Relaxed structures: SrFI on ZrSe2

In the stack, the two sheets are strained by up to about 3% to share a cell.

The stack (F22I22Se32Sr22Zr16), relaxed in r2SCAN+rVV10:
114
Lattice="13.5034 0 0 4.1044 14.6189 0 0 0 26.7472" pbc="T T F"
Se 11.421 0.62 6.993
Se 1.549 1.532 6.996
Se 5.181 2.442 6.996
Se 8.813 3.355 6.997
Se 12.446 4.267 6.995
Se 2.574 5.182 6.992
Se 6.207 6.097 6.989
Se 9.838 7.014 6.986
Se 13.47 7.927 6.984
Se 3.6 8.842 6.984
Se 7.233 9.753 6.985
Se 10.866 10.666 6.986
Se 14.5 11.58 6.986
Se 4.629 12.497 6.987
Se 8.261 13.412 6.989
Se 11.893 14.328 6.991
Zr 3.632 0.913 8.575
Zr 7.265 1.826 8.575
Zr 10.898 2.742 8.575
Zr 1.027 3.655 8.573
Zr 4.659 4.57 8.571
Zr 8.289 5.485 8.568
Zr 11.92 6.399 8.566
Zr 15.553 7.312 8.562
Zr 5.683 8.225 8.563
Zr 9.317 9.135 8.562
Zr 12.95 10.047 8.562
Zr 3.079 10.96 8.561
Zr 6.711 11.876 8.561
Zr 10.344 12.79 8.562
Zr 13.977 13.705 8.567
Zr 4.105 14.617 8.571
Se 10.374 4.872 10.141
Se 14.004 5.787 10.133
Se 4.128 6.697 10.133
Se 7.761 7.609 10.14
Se 11.397 8.521 10.147
Se 15.035 9.437 10.146
Se 5.169 10.348 10.14
Se 8.804 11.259 10.13
Se 12.432 12.168 10.127
Se 16.063 13.08 10.131
Se 6.188 13.994 10.143
Se 5.715 0.294 10.153
Se 9.348 1.208 10.16
Se 12.981 2.125 10.161
Se 3.11 3.039 10.158
Se 6.743 3.958 10.15
I 2.338 0.842 13.762
I 6.392 2.162 13.759
I 10.45 3.484 13.767
I 14.513 4.812 13.774
I 5.073 6.144 13.773
I 9.128 7.477 13.763
I 13.172 8.807 13.757
I 3.712 10.135 13.762
I 7.762 11.468 13.775
I 11.823 12.804 13.782
I 15.887 14.137 13.775
Sr 9.088 0.837 15.408
Sr 13.146 2.164 15.407
Sr 3.7 3.491 15.407
Sr 7.755 4.819 15.407
Sr 11.81 6.15 15.408
Sr 2.362 7.479 15.408
Sr 6.418 8.808 15.408
Sr 10.474 10.136 15.408
Sr 14.53 11.466 15.408
Sr 5.081 12.797 15.408
Sr 9.137 14.127 15.408
F 7.059 0.171 16.745
F 11.116 1.499 16.745
F 1.671 2.827 16.746
F 5.728 4.158 16.744
F 9.783 5.486 16.742
F 7.086 6.814 16.749
F 13.837 6.814 16.741
F 4.389 8.146 16.743
F 8.447 9.472 16.741
F 5.749 10.801 16.749
F 12.503 10.801 16.741
F 16.558 12.127 16.742
F 7.11 13.463 16.741
F 13.863 13.462 16.748
F 0.309 0.17 16.751
F 4.364 1.499 16.751
F 8.422 2.827 16.751
F 12.479 4.158 16.75
F 3.031 5.487 16.75
F 11.142 8.146 16.752
F 15.198 9.473 16.75
F 9.805 12.127 16.751
Sr 2.337 0.835 18.087
Sr 6.393 2.164 18.086
Sr 10.45 3.492 18.086
Sr 14.506 4.821 18.086
Sr 5.058 6.15 18.086
Sr 9.114 7.479 18.086
Sr 13.17 8.808 18.087
Sr 3.722 10.137 18.087
Sr 7.778 11.467 18.086
Sr 11.834 12.796 18.085
Sr 15.889 14.125 18.085
I 9.089 0.834 19.731
I 13.146 2.164 19.731
I 3.698 3.493 19.731
I 7.754 4.822 19.731
I 11.81 6.151 19.731
I 2.362 7.479 19.73
I 6.419 8.809 19.731
I 10.473 10.138 19.731
I 14.529 11.466 19.731
I 5.082 12.796 19.73
I 9.138 14.124 19.731
